Relaxed structures from a DFT study of a Si dangling bond (backed by three Si, a model of the Pb1 centre) near the interface of Si4O5N2 on Si(001)

They can include metastable forms and reference structures, such as a clean host or a free molecule. Learned potentials proposed many of the starting structures, and made any amorphous part.

A reaction's end (H8N22O55Si154), relaxed in r2SCAN:
239
Lattice="11.5491 0 0 0 11.5491 0 -0.5436 -0.5228 28.8671" pbc="T T T"
O 10.912 7.226 0.157
O 0.416 11.334 0.337
O 3.296 11.264 0.344
Si 10.319 11.399 0.502
Si 9.29 3.83 0.555
Si 4.946 11.248 0.63
Si 2.193 3.597 0.653
O 5.302 6.071 0.683
Si 5.179 3.316 0.81
Si 4.672 7.561 0.77
Si 9.477 7.42 0.996
Si 2.35 7.701 1.144
Si 1.855 11.356 1.171
Si 9.565 1.782 1.803
O 5.661 8.115 1.937
Si 1.797 5.581 2.012
Si 9.576 9.562 1.959
Si 5.471 1.481 2.117
Si 5.517 5.22 2.099
Si 1.854 1.859 2.235
Si 9.38 5.499 2.231
Si 5.58 9.717 2.335
Si 1.839 9.488 2.525
Si 7.582 1.734 3.256
Si 11.358 1.874 3.408
Si 11.41 5.575 3.427
Si 7.663 9.679 3.421
Si 3.657 5.59 3.511
Si 7.423 5.6 3.467
Si 3.706 1.751 3.642
Si 11.324 9.476 3.562
Si 3.744 9.616 3.809
Si 7.517 7.626 4.725
Si 11.36 -0.071 4.805
Si 7.604 -0.035 4.837
Si 7.514 3.645 4.762
Si 11.356 7.505 4.831
Si 3.705 3.715 4.925
Si 11.387 3.717 4.861
Si 3.719 7.536 4.895
Si 3.668 -0.049 5.098
Si 9.486 -0.071 6.222
Si 1.751 3.698 6.244
Si 5.651 3.689 6.229
Si 9.431 3.709 6.182
Si 1.744 7.549 6.195
Si 9.416 7.545 6.162
Si 5.659 7.569 6.204
Si 1.674 -0.092 6.267
Si 5.685 -0.092 6.251
Si 1.714 9.492 7.542
Si 9.451 9.5 7.523
Si 1.728 1.8 7.627
Si 5.64 1.793 7.619
Si 9.466 1.817 7.603
Si 1.751 5.643 7.586
Si 5.66 5.64 7.569
Si 9.425 5.64 7.558
Si 5.627 9.5 7.564
Si 3.685 1.769 8.933
Si 3.704 5.646 8.925
Si 11.362 5.646 8.938
Si 3.654 9.511 8.877
Si 7.546 9.507 8.923
Si 11.364 9.503 8.914
Si 7.546 1.785 8.969
Si 11.376 1.798 8.981
Si 7.541 5.642 8.967
Si 3.661 -0.154 10.291
Si -0.169 -0.147 10.325
Si 7.528 -0.143 10.333
Si -0.169 3.714 10.312
Si 3.688 3.692 10.272
Si 7.527 3.701 10.3
Si -0.17 7.603 10.281
Si 3.664 7.611 10.26
Si 7.536 7.599 10.291
Si 1.776 3.673 11.649
Si 5.598 3.699 11.643
Si 9.443 3.66 11.635
Si 9.466 7.621 11.639
Si 5.585 7.674 11.617
Si 1.768 -0.158 11.697
Si 5.566 -0.147 11.669
Si 9.46 -0.141 11.693
Si 1.751 7.574 11.662
Si 9.481 5.63 12.854
Si 5.536 5.71 12.856
Si 5.561 1.769 13.025
Si 1.755 5.602 12.971
Si 1.747 1.767 13.07
Si 9.444 1.773 13.068
Si 1.804 9.475 13.087
Si 5.614 9.537 13.117
Si 9.449 9.508 13.084
Si 7.514 5.786 14.05
Si -0.214 5.448 14.257
Si 3.692 5.685 14.315
Si 7.476 1.732 14.388
Si 3.673 1.821 14.447
Si -0.152 9.431 14.405
Si -0.184 1.718 14.451
Si 3.712 9.47 14.534
Si 7.553 9.638 14.52
Si 7.318 3.866 15.289
Si -0.13 7.374 15.532
Si 7.52 7.562 15.594
Si -0.189 -0.23 15.818
Si 3.732 -0.093 15.826
Si -0.269 3.621 15.844
Si 3.607 3.818 15.752
Si 3.725 7.484 15.876
Si 7.614 -0.006 16.067
Si 9.056 3.862 16.749
Si 5.616 4.454 16.806
Si 9.477 7.094 16.771
Si 5.767 6.808 16.945
Si 1.678 6.885 16.93
Si 1.743 0.18 17.032
H 1.727 1.679 17.047
Si 1.698 4.377 17.071
Si 5.573 -0.037 17.325
N 9.27 5.437 17.398
Si 9.671 -0.037 17.483
O 8.294 2.77 17.791
O 1.361 7.854 18.227
O 5.354 10.114 18.224
N 5.64 1.349 18.444
O 6.031 3.961 18.354
N 9.759 7.635 18.415
O 10.23 1.119 18.539
O 6.253 6.989 18.506
O 9.459 10.235 18.466
Si 6.891 2.607 18.618
O 1.984 3.707 18.552
Si 9.681 6.004 18.936
Si 1.835 -0.056 19.365
O 11.117 5.433 19.431
Si 9.37 8.934 19.423
N 3.55 -0.105 19.629
O 3.402 8.665 19.575
Si 4.417 9.937 19.566
Si 1.792 8.373 19.689
Si 4.529 1.32 19.806
Si 7.113 7.059 19.881
Si 10.857 1.322 20.042
N 1.034 1.485 19.956
Si 1.912 3.035 20.032
N 7.783 8.659 20.016
O 7.391 2.323 20.123
N 8.451 5.908 20.1
N 1.17 9.989 20.052
N 3.472 2.524 20.584
O 1.333 7.095 20.67
O 7.544 -0.303 20.802
Si 0.42 5.693 20.797
O 10.354 9.024 20.764
O 5.401 9.7 20.827
O 10.592 -0.006 20.918
O 10.135 2.502 20.898
H 6.122 6.828 20.932
O 1.298 4.287 20.965
Si 7.007 9.742 21.074
Si 7.036 1.181 21.243
Si -0.118 10.189 21.178
N 5.356 1.155 21.36
Si 8.978 5.633 21.705
N 10.705 5.861 21.983
H 2.88 0.527 22.096
Si 3.866 1.611 22.087
O 8.594 4.147 22.219
Si 9.239 2.669 22.265
O 7.991 1.639 22.465
O 8.089 6.7 22.537
O 7.325 9.279 22.609
O 0.534 10.358 22.664
Si 7.242 7.822 23.318
O 5.657 7.432 23.365
O 10.17 2.45 23.561
O 3.936 2.029 23.666
H 1 4.506 23.688
Si 10.923 6.145 23.666
O 10.823 7.733 24.017
N 0.795 5.356 24.198
Si 1.009 10.874 24.15
H 7.064 4.391 24.311
O 3.267 8.138 24.281
O 2.526 -0.112 24.366
O 9.617 5.538 24.429
O 0.065 0.549 24.607
Si 4.719 7.519 24.676
Si 3.601 0.986 24.913
Si 10.487 1.654 24.93
N 7.84 7.748 24.923
N 7.092 4.956 25.149
N 0.882 9.465 25.109
Si 8.377 6.078 25.32
Si 10.9 8.734 25.301
O 4.945 0.209 25.371
O 4.579 6.037 25.363
O 9.797 9.911 25.392
Si 2.189 8.447 25.464
O 9.21 0.905 25.588
Si 1.306 5.441 25.837
N 5.376 8.604 25.842
O 11.011 2.752 25.979
O 1.771 6.98 25.993
Si 7.064 8.818 26.049
N 7.282 10.537 26.045
Si 5.717 5.145 26.146
O 3.082 1.833 26.189
O 2.409 4.298 26.179
Si 8.916 10.997 26.235
Si 5.926 -0.1 26.645
O 10.843 7.886 26.661
O 2.915 9.191 26.71
N 5.074 3.674 26.765
N 8.88 6.129 26.94
Si 3.383 3.249 26.96
N 0.014 5.221 26.967
Si 4.454 9.062 27.199
O 6.451 1.294 27.288
Si -0.401 3.597 27.343
O 6.291 6.029 27.393
Si 10.488 6.492 27.415
O 7.463 8.36 27.56
H 2.804 6.098 27.805
O 9.274 10.989 27.822
Si 6.058 2.757 27.91
Si 7.634 6.767 27.942
N 5.057 10.538 27.864
H 1.735 8.271 28.058
O 0.705 2.821 28.219
H 3.041 5.507 28.184
O 9.875 3.589 28.305
O 4.443 7.918 28.324
O 7.42 3.432 28.463
O 1.203 7.626 28.542
N 3.178 3.057 28.704

A reaction's end (H8N22O55Si154), relaxed in r2SCAN:
239
Lattice="11.5491 0 0 0 11.5491 0 -0.5436 -0.5228 28.8671" pbc="T T T"
O 10.888 7.234 0.149
O 0.407 11.338 0.33
O 3.306 11.29 0.34
Si 10.314 11.402 0.506
Si 9.29 3.833 0.557
Si 4.949 11.255 0.629
Si 2.195 3.582 0.659
O 5.303 6.076 0.68
Si 5.184 3.32 0.811
Si 4.673 7.567 0.758
Si 9.459 7.423 0.999
Si 2.352 7.697 1.137
Si 1.855 11.34 1.147
Si 9.565 1.785 1.807
O 5.685 8.13 1.899
Si 1.8 5.57 2.014
Si 9.57 9.565 1.962
Si 5.477 1.485 2.118
Si 5.518 5.227 2.095
Si 1.852 1.839 2.229
Si 9.378 5.5 2.233
Si 5.581 9.722 2.327
Si 1.836 9.481 2.513
Si 7.583 1.737 3.259
Si 11.361 1.872 3.407
Si 11.411 5.57 3.425
Si 7.659 9.683 3.424
Si 3.658 5.585 3.51
Si 7.422 5.602 3.468
Si 3.705 1.746 3.636
Si 11.324 9.472 3.558
Si 3.742 9.607 3.798
Si 7.516 7.628 4.725
Si 11.36 -0.074 4.803
Si 7.605 -0.032 4.84
Si 7.514 3.646 4.764
Si 11.357 7.502 4.828
Si 3.706 3.709 4.922
Si 11.387 3.715 4.861
Si 3.719 7.532 4.892
Si 3.669 -0.057 5.089
Si 5.683 -0.095 6.249
Si 9.488 -0.073 6.222
Si 1.752 3.696 6.242
Si 5.65 3.686 6.229
Si 9.432 3.707 6.182
Si 1.745 7.547 6.193
Si 9.416 7.544 6.16
Si 5.657 7.567 6.204
Si 1.676 -0.095 6.263
Si 1.715 9.49 7.54
Si 9.453 9.498 7.522
Si 1.73 1.797 7.624
Si 5.639 1.79 7.619
Si 9.467 1.815 7.603
Si 1.752 5.641 7.585
Si 5.66 5.638 7.568
Si 9.426 5.639 7.557
Si 5.627 9.498 7.564
Si 3.685 1.767 8.933
Si 3.704 5.645 8.924
Si 11.363 5.645 8.937
Si 3.654 9.509 8.877
Si 7.546 9.505 8.922
Si 11.365 9.501 8.914
Si 7.546 1.782 8.968
Si 11.378 1.796 8.98
Si 7.541 5.64 8.966
Si 3.662 -0.156 10.291
Si -0.167 -0.148 10.325
Si 7.529 -0.145 10.332
Si -0.167 3.713 10.31
Si 3.688 3.691 10.271
Si 7.527 3.699 10.299
Si -0.169 7.601 10.281
Si 3.664 7.61 10.26
Si 7.537 7.597 10.29
Si 1.777 3.672 11.649
Si 5.599 3.698 11.642
Si 9.444 3.658 11.633
Si 9.467 7.62 11.638
Si 5.586 7.673 11.616
Si 1.769 -0.159 11.697
Si 5.566 -0.148 11.669
Si 9.461 -0.142 11.693
Si 1.752 7.572 11.662
Si 9.482 5.628 12.853
Si 5.536 5.709 12.856
Si 5.561 1.768 13.024
Si 1.756 5.6 12.971
Si 1.748 1.767 13.069
Si 9.445 1.772 13.067
Si 1.805 9.474 13.087
Si 5.615 9.536 13.117
Si 9.45 9.507 13.084
Si 7.515 5.785 14.05
Si -0.213 5.447 14.257
Si 3.693 5.684 14.316
Si 7.478 1.732 14.387
Si 3.674 1.821 14.446
Si -0.151 9.43 14.405
Si -0.183 1.718 14.45
Si 3.712 9.47 14.534
Si 7.554 9.637 14.52
Si 7.32 3.865 15.289
Si -0.129 7.373 15.531
Si 7.521 7.562 15.594
Si -0.188 -0.23 15.818
Si 3.732 -0.092 15.826
Si -0.268 3.621 15.844
Si 3.607 3.817 15.753
Si 3.726 7.484 15.877
Si 7.614 -0.005 16.066
Si 9.057 3.862 16.749
Si 5.617 4.453 16.806
Si 9.478 7.094 16.771
Si 5.768 6.807 16.945
Si 1.678 6.886 16.931
Si 1.743 0.181 17.032
H 1.727 1.679 17.048
Si 1.698 4.378 17.073
Si 5.573 -0.036 17.324
N 9.271 5.437 17.399
Si 9.672 -0.037 17.481
O 8.295 2.77 17.791
O 1.359 7.855 18.228
O 5.355 10.115 18.223
N 5.641 1.349 18.444
O 6.032 3.961 18.355
N 9.76 7.635 18.415
O 10.231 1.121 18.537
O 6.256 6.987 18.507
O 9.459 10.236 18.465
Si 6.892 2.606 18.618
O 1.983 3.71 18.556
Si 9.682 6.005 18.936
Si 1.835 -0.054 19.366
O 11.117 5.433 19.434
Si 9.371 8.935 19.422
N 3.55 -0.104 19.628
O 3.402 8.667 19.573
Si 4.417 9.938 19.564
Si 1.792 8.375 19.688
Si 4.529 1.321 19.806
Si 7.115 7.059 19.881
Si 10.856 1.324 20.04
N 1.034 1.487 19.957
Si 1.912 3.037 20.035
N 7.784 8.66 20.016
O 7.392 2.322 20.123
N 8.455 5.909 20.104
N 1.17 9.991 20.054
N 3.472 2.525 20.587
O 1.334 7.097 20.671
O 7.545 -0.304 20.805
Si 0.422 5.696 20.796
O 10.354 9.025 20.764
O 5.4 9.7 20.826
O 10.589 -0.005 20.914
O 10.136 2.503 20.899
H 6.125 6.829 20.933
O 1.303 4.293 20.971
Si 7.006 9.741 21.073
Si 7.037 1.181 21.244
Si -0.12 10.192 21.177
N 5.356 1.156 21.36
Si 8.982 5.633 21.707
N 10.711 5.864 21.988
H 2.882 0.521 22.094
Si 3.866 1.607 22.088
O 8.601 4.148 22.225
Si 9.242 2.668 22.267
O 7.992 1.641 22.465
O 8.089 6.694 22.543
O 7.319 9.274 22.608
O 0.527 10.367 22.664
Si 7.236 7.818 23.317
O 5.65 7.424 23.366
O 10.17 2.446 23.564
O 3.934 2.027 23.666
H 1.142 4.666 23.656
Si 10.922 6.173 23.667
O 10.785 7.763 23.997
N 0.818 5.441 24.221
Si 1.002 10.877 24.153
H 7.059 4.391 24.299
O 3.243 8.096 24.289
O 2.519 -0.109 24.364
O 9.632 5.545 24.442
O 0.06 0.549 24.621
Si 4.713 7.511 24.678
Si 3.593 0.988 24.916
Si 10.485 1.658 24.937
N 7.839 7.747 24.92
N 7.09 4.953 25.138
N 0.873 9.459 25.102
Si 8.372 6.077 25.314
Si 10.888 8.739 25.298
O 4.937 0.214 25.381
O 4.574 6.025 25.362
O 9.792 9.917 25.411
Si 2.198 8.48 25.482
O 9.207 0.913 25.597
N 5.377 8.598 25.836
Si 1.314 5.469 25.862
O 11.005 2.766 25.98
Si 7.061 8.818 26.044
N 7.278 10.538 26.04
Si 5.717 5.137 26.14
O 1.806 7.013 26.11
O 3.067 1.845 26.183
O 2.411 4.314 26.184
Si 8.907 11.005 26.244
Si 5.927 -0.098 26.648
O 10.845 7.86 26.64
O 2.95 9.292 26.647
N 5.073 3.668 26.762
N 8.86 6.119 26.938
Si 3.382 3.251 26.964
N 0.019 5.233 26.981
Si 4.45 9.078 27.19
O 6.456 1.296 27.287
Si -0.396 3.6 27.349
O 6.279 6.025 27.387
Si 10.457 6.485 27.412
O 7.46 8.357 27.556
H 3.069 5.991 27.72
H 1.578 7.438 27.75
O 9.254 10.998 27.832
Si 6.062 2.757 27.91
Si 7.618 6.765 27.943
N 5.078 10.536 27.873
O 0.713 2.821 28.214
O 9.885 3.602 28.316
H 2.835 5.534 28.253
O 4.401 7.905 28.287
O 7.427 3.433 28.455
O 1.206 7.742 28.59
N 3.18 3.054 28.706

A reaction's end (H8N22O55Si154), relaxed in r2SCAN:
239
Lattice="11.5491 0 0 0 11.5491 0 -0.5436 -0.5228 28.8671" pbc="T T T"
O 10.896 7.172 0.144
H 0.107 9.215 0.133
O 3.289 11.352 0.334
O 0.396 0.117 0.393
Si 10.3 11.507 0.525
Si 9.288 3.853 0.564
O 5.227 6.029 0.64
Si 4.934 11.254 0.624
Si 2.206 3.587 0.683
Si 4.672 7.542 0.742
Si 5.192 3.287 0.829
Si 9.472 7.439 0.989
Si 2.373 7.589 1.154
Si 1.853 11.452 1.171
Si 9.536 1.831 1.841
O 5.728 8.11 1.84
Si 9.58 9.602 1.941
Si 5.484 1.463 2.141
Si 5.502 5.213 2.077
Si 1.807 5.528 2.085
Si 9.383 5.524 2.233
Si 1.878 1.893 2.307
Si 5.58 9.697 2.295
Si 1.806 9.482 2.397
Si 7.575 1.744 3.287
Si 11.355 1.884 3.427
Si 7.412 5.608 3.448
Si 7.659 9.686 3.401
Si 3.676 5.564 3.54
Si 11.4 5.569 3.452
Si 11.334 9.478 3.531
Si 3.735 1.752 3.68
Si 3.708 9.587 3.728
Si 7.513 7.632 4.711
Si 11.365 -0.079 4.797
Si 7.603 -0.044 4.84
Si 7.506 3.661 4.769
Si 11.359 7.516 4.824
Si 11.38 3.717 4.885
Si 3.711 7.536 4.879
Si 3.729 3.706 4.964
Si 3.667 11.453 5.068
Si 5.677 -0.112 6.241
Si 9.491 -0.083 6.217
Si 9.422 3.711 6.192
Si 1.744 7.547 6.191
Si 9.414 7.549 6.151
Si 5.654 7.576 6.191
Si 1.681 -0.105 6.257
Si 1.755 3.695 6.254
Si 5.666 3.691 6.259
Si 1.716 9.486 7.542
Si 9.453 9.494 7.523
Si 1.734 1.788 7.622
Si 5.64 1.775 7.616
Si 9.464 1.807 7.599
Si 1.754 5.644 7.588
Si 9.425 5.646 7.557
Si 5.661 5.652 7.572
Si 5.63 9.493 7.568
Si 3.688 1.762 8.933
Si 3.705 5.648 8.927
Si 11.363 5.645 8.937
Si 3.655 9.506 8.879
Si 7.549 9.501 8.925
Si 11.366 9.496 8.914
Si 7.546 1.768 8.966
Si 11.378 1.789 8.974
Si 7.543 5.648 8.968
Si -0.167 -0.153 10.323
Si 3.665 -0.16 10.292
Si 7.532 -0.152 10.336
Si -0.166 3.707 10.304
Si 3.691 3.688 10.268
Si 7.528 3.695 10.289
Si -0.167 7.598 10.284
Si 3.666 7.609 10.265
Si 7.541 7.597 10.297
Si 1.779 3.667 11.644
Si 5.602 3.694 11.638
Si 9.444 3.653 11.626
Si 9.472 7.617 11.643
Si 5.588 7.671 11.619
Si 1.77 -0.164 11.696
Si 5.569 -0.154 11.67
Si 9.464 -0.148 11.694
Si 1.753 7.569 11.665
Si 9.485 5.621 12.85
Si 5.541 5.704 12.853
Si 5.566 1.764 13.022
Si 1.759 5.595 12.969
Si 1.751 1.762 13.066
Si 9.447 1.768 13.064
Si 1.808 9.471 13.089
Si 5.618 9.532 13.12
Si 9.455 9.503 13.088
Si 7.519 5.779 14.048
Si -0.21 5.44 14.254
Si 3.697 5.677 14.313
Si -0.18 1.713 14.447
Si 7.481 1.726 14.387
Si 3.679 1.816 14.442
Si -0.147 9.425 14.409
Si 3.716 9.464 14.535
Si 7.558 9.632 14.522
Si 7.324 3.86 15.288
Si -0.124 7.366 15.529
Si 7.526 7.554 15.592
Si 3.612 3.81 15.749
Si -0.184 -0.232 15.818
Si 3.738 -0.097 15.824
Si -0.264 3.614 15.842
Si 3.732 7.476 15.875
Si 7.62 -0.011 16.067
Si 9.062 3.856 16.749
Si 5.621 4.446 16.805
Si 9.483 7.086 16.769
Si 5.774 6.8 16.945
Si 1.684 6.873 16.926
Si 1.749 0.18 17.028
H 1.733 1.678 17.042
Si 1.704 4.367 17.069
Si 5.579 -0.043 17.323
N 9.277 5.43 17.399
Si 9.677 -0.039 17.484
O 8.299 2.763 17.789
O 1.369 7.839 18.224
O 5.359 10.106 18.22
N 5.647 1.341 18.444
O 6.036 3.954 18.353
N 9.767 7.629 18.411
O 10.232 1.116 18.544
O 1.991 3.697 18.549
O 6.263 6.981 18.505
O 9.467 10.23 18.464
Si 6.897 2.6 18.617
Si 9.691 5.999 18.936
Si 1.841 -0.062 19.359
O 11.126 5.428 19.432
Si 9.378 8.928 19.419
N 3.555 -0.114 19.627
O 3.41 8.656 19.572
Si 4.423 9.929 19.562
Si 1.799 8.362 19.684
Si 4.535 1.311 19.806
Si 7.122 7.054 19.88
Si 10.862 1.316 20.047
N 1.04 1.477 19.955
Si 1.919 3.026 20.03
N 7.791 8.655 20.013
N 1.174 9.98 20.035
O 7.397 2.318 20.122
N 8.464 5.906 20.102
N 3.478 2.515 20.582
O 1.339 7.088 20.67
O 7.551 -0.307 20.798
Si 0.43 5.683 20.798
O 10.363 9.014 20.76
O 5.408 9.694 20.823
O 10.598 -0.017 20.917
O 10.144 2.493 20.911
H 6.132 6.823 20.931
O 1.309 4.279 20.963
Si 7.014 9.738 21.07
Si 7.043 1.176 21.242
Si -0.107 10.18 21.167
N 5.362 1.149 21.36
Si 8.988 5.629 21.707
N 10.718 5.838 21.99
H 2.893 0.515 22.099
Si 3.872 1.605 22.087
O 8.589 4.146 22.216
Si 9.238 2.67 22.271
O 7.996 1.633 22.465
O 8.099 6.699 22.537
O 7.331 9.277 22.605
O 0.563 10.349 22.643
Si 7.246 7.82 23.314
O 5.661 7.427 23.356
O 10.155 2.474 23.581
O 3.936 2.039 23.66
H 1.005 4.487 23.728
Si 10.938 6.131 23.674
O 10.826 7.731 23.984
Si 1.005 10.878 24.134
N 0.813 5.349 24.225
H 7.04 4.398 24.303
O 3.27 8.142 24.257
O 2.508 -0.082 24.382
O 9.621 5.54 24.434
O 0.03 0.533 24.561
Si 4.718 7.514 24.664
Si 3.581 1.024 24.924
Si 10.477 1.643 24.928
N 7.838 7.747 24.921
N 7.085 4.951 25.147
N 0.867 9.471 25.091
Si 8.369 6.073 25.314
Si 10.895 8.716 25.282
O 4.918 0.247 25.408
O 4.581 6.033 25.352
Si 2.19 8.471 25.432
O 9.79 9.888 25.43
O 9.197 0.894 25.58
N 5.37 8.602 25.831
Si 1.309 5.468 25.876
O 11.045 2.693 25.999
O 1.764 7.013 25.97
Si 7.055 8.817 26.044
N 7.273 10.538 26.048
O 3.041 1.915 26.163
Si 5.713 5.145 26.15
Si 8.907 10.995 26.247
O 2.461 4.429 26.345
O 10.851 7.812 26.608
Si 5.919 -0.098 26.657
O 2.91 9.233 26.667
N 5.085 3.671 26.785
N -0.022 5.181 26.937
N 8.854 6.115 26.938
Si 3.394 3.279 27.011
Si 4.433 9.059 27.18
O 6.462 1.285 27.313
Si -0.397 3.564 27.349
O 6.274 6.037 27.398
Si 10.467 6.443 27.398
O 7.454 8.361 27.557
O 9.269 11.012 27.835
Si 6.066 2.753 27.925
Si 7.622 6.769 27.941
H 1.823 7.763 27.903
N 5.055 10.52 27.867
O 0.714 2.83 28.252
O 9.866 3.542 28.293
O 4.346 7.868 28.259
H -0.338 9.114 28.405
O 7.414 3.453 28.479
O 1.334 7.146 28.455
N 3.188 3.019 28.737

A reaction's end (H8N22O55Si154), relaxed in r2SCAN:
239
Lattice="11.5491 0 0 0 11.5491 0 -0.5436 -0.5228 28.8671" pbc="T T T"
O 10.913 7.258 0.134
O 0.426 11.274 0.33
O 3.31 11.296 0.354
Si 9.295 3.832 0.549
Si 10.324 11.395 0.504
Si 4.958 11.255 0.629
Si 2.192 3.604 0.655
O 5.262 6.074 0.667
Si 4.657 7.576 0.745
Si 5.179 3.32 0.807
Si 9.476 7.424 0.989
Si 2.347 7.722 1.147
Si 1.868 11.359 1.171
Si 9.577 1.785 1.802
O 5.658 8.115 1.913
Si 1.798 5.59 2.016
Si 9.573 9.562 1.963
Si 5.481 1.486 2.116
Si 5.508 5.232 2.084
Si 1.849 1.863 2.232
Si 9.39 5.502 2.224
Si 5.582 9.713 2.325
Si 1.846 9.499 2.538
Si 7.588 1.737 3.254
Si 11.361 1.877 3.412
Si 7.423 5.606 3.449
Si 11.414 5.575 3.429
Si 7.659 9.678 3.421
Si 3.659 5.59 3.511
Si 3.709 1.747 3.634
Si 11.325 9.479 3.564
Si 3.756 9.61 3.813
Si 7.519 7.624 4.721
Si 11.36 -0.069 4.807
Si 7.606 -0.033 4.834
Si 7.517 3.652 4.753
Si 11.358 7.506 4.831
Si 3.706 3.711 4.92
Si 11.387 3.72 4.864
Si 3.722 7.532 4.898
Si 3.672 -0.05 5.094
Si 5.687 -0.09 6.249
Si 9.486 -0.07 6.222
Si 1.754 3.698 6.243
Si 5.654 3.689 6.223
Si 9.43 3.712 6.18
Si 1.747 7.549 6.195
Si 9.417 7.546 6.16
Si 5.662 7.567 6.204
Si 1.677 -0.092 6.265
Si 1.716 9.492 7.542
Si 9.453 9.5 7.522
Si 1.731 1.8 7.625
Si 5.643 1.795 7.616
Si 9.466 1.819 7.601
Si 1.754 5.643 7.586
Si 5.663 5.638 7.567
Si 9.427 5.642 7.558
Si 5.63 9.501 7.562
Si 3.688 1.77 8.931
Si 3.707 5.646 8.923
Si 11.364 5.646 8.937
Si 3.657 9.511 8.876
Si 7.547 9.508 8.922
Si 11.366 9.503 8.913
Si 7.547 1.785 8.968
Si 11.377 1.799 8.978
Si 7.543 5.642 8.967
Si 3.664 -0.154 10.289
Si -0.167 -0.146 10.323
Si 7.53 -0.142 10.332
Si -0.167 3.714 10.31
Si 3.69 3.692 10.271
Si 7.529 3.701 10.3
Si -0.168 7.603 10.28
Si 3.666 7.611 10.259
Si 7.538 7.599 10.29
Si 1.778 3.673 11.647
Si 5.6 3.699 11.642
Si 9.445 3.66 11.633
Si 9.468 7.621 11.637
Si 5.587 7.675 11.616
Si 1.77 -0.157 11.695
Si 5.567 -0.147 11.668
Si 9.462 -0.14 11.692
Si 1.753 7.574 11.66
Si 9.484 5.629 12.853
Si 5.537 5.71 12.855
Si 5.562 1.769 13.024
Si 1.757 5.601 12.969
Si 1.749 1.767 13.068
Si 9.446 1.773 13.067
Si 1.806 9.475 13.085
Si 5.616 9.537 13.116
Si 9.451 9.508 13.083
Si 7.516 5.786 14.049
Si -0.212 5.448 14.256
Si 3.694 5.685 14.314
Si -0.182 1.718 14.45
Si 7.479 1.732 14.387
Si 3.675 1.821 14.445
Si -0.15 9.431 14.404
Si 3.713 9.471 14.533
Si 7.555 9.638 14.519
Si 7.321 3.866 15.287
Si -0.128 7.374 15.531
Si 7.522 7.562 15.593
Si -0.187 -0.229 15.817
Si 3.733 -0.092 15.825
Si -0.267 3.621 15.843
Si 3.608 3.818 15.751
Si 3.727 7.484 15.875
Si 7.616 -0.005 16.066
Si 9.058 3.862 16.748
Si 5.618 4.454 16.804
Si 9.479 7.094 16.771
Si 5.769 6.808 16.943
Si 1.679 6.885 16.93
Si 1.744 0.18 17.031
H 1.728 1.679 17.047
Si 1.7 4.377 17.072
Si 5.574 -0.036 17.324
N 9.272 5.437 17.397
Si 9.673 -0.037 17.482
O 8.296 2.769 17.79
O 1.362 7.853 18.226
O 5.355 10.114 18.221
N 5.641 1.349 18.442
O 6.033 3.961 18.352
N 9.761 7.635 18.414
O 10.232 1.118 18.54
O 6.255 6.989 18.504
O 9.461 10.235 18.464
Si 6.893 2.606 18.617
O 1.985 3.707 18.553
Si 9.682 6.004 18.936
Si 1.836 -0.056 19.365
O 11.118 5.433 19.433
Si 9.372 8.934 19.422
N 3.551 -0.105 19.626
O 3.404 8.665 19.572
Si 4.418 9.937 19.563
Si 1.794 8.372 19.688
Si 4.53 1.32 19.806
Si 7.114 7.06 19.879
Si 10.858 1.32 20.043
N 1.036 1.484 19.955
Si 1.913 3.035 20.033
N 7.785 8.66 20.014
O 7.392 2.322 20.122
N 8.453 5.909 20.1
N 1.171 9.988 20.051
N 3.473 2.524 20.584
O 1.334 7.095 20.67
O 7.546 -0.303 20.801
Si 0.421 5.694 20.798
O 10.356 9.023 20.763
O 5.402 9.7 20.824
O 10.596 -0.008 20.92
O 10.136 2.5 20.897
H 6.122 6.829 20.93
O 1.299 4.287 20.966
Si 7.008 9.742 21.072
Si 7.037 1.18 21.242
Si -0.115 10.187 21.179
N 5.357 1.155 21.359
Si 8.978 5.634 21.705
N 10.706 5.862 21.985
H 2.881 0.524 22.093
Si 3.867 1.608 22.088
O 8.594 4.147 22.215
Si 9.239 2.669 22.263
O 7.992 1.639 22.463
O 8.084 6.697 22.537
O 7.322 9.277 22.606
O 0.536 10.348 22.665
Si 7.235 7.82 23.315
O 5.65 7.431 23.365
O 10.169 2.451 23.561
O 3.938 2.026 23.666
H 1.013 4.509 23.694
Si 10.924 6.137 23.67
O 10.818 7.721 24.041
N 0.799 5.358 24.202
Si 1.01 10.868 24.152
H 7.043 4.392 24.303
O 3.256 8.135 24.291
O 2.524 -0.109 24.363
O 9.613 5.526 24.425
O 0.063 0.545 24.598
Si 4.712 7.525 24.678
Si 3.6 0.985 24.914
Si 10.49 1.651 24.926
N 7.842 7.746 24.917
N 7.081 4.954 25.142
N 0.877 9.467 25.118
Si 8.367 6.073 25.305
Si 10.904 8.733 25.313
O 4.947 0.214 25.376
O 4.574 6.04 25.366
O 9.794 9.902 25.404
Si 2.196 8.464 25.495
O 9.214 0.904 25.589
Si 1.315 5.455 25.839
N 5.385 8.605 25.839
O 11.02 2.747 25.975
O 1.775 6.989 26.003
Si 7.067 8.819 26.044
N 7.287 10.54 26.045
Si 5.71 5.148 26.145
O 3.078 1.838 26.186
O 2.412 4.307 26.189
Si 8.918 10.998 26.237
Si 5.933 -0.095 26.646
O 10.85 7.893 26.689
O 2.95 9.279 26.659
N 5.073 3.674 26.765
N 8.867 6.121 26.927
Si 3.383 3.25 26.961
N 0.011 5.221 26.959
Si 4.451 9.081 27.189
O 6.463 1.301 27.284
Si -0.399 3.595 27.336
O 6.287 6.026 27.396
Si 10.468 6.473 27.394
O 7.475 8.36 27.554
H 2.764 6.158 27.796
O 9.281 10.993 27.825
Si 6.06 2.76 27.908
Si 7.629 6.768 27.936
N 5.077 10.544 27.871
O 0.702 2.825 28.224
H 2.911 5.552 28.198
O 9.871 3.594 28.29
O 4.436 7.923 28.299
O 7.418 3.437 28.469
O 1.286 7.695 28.528
H 0.553 8.316 28.507
N 3.176 3.058 28.704
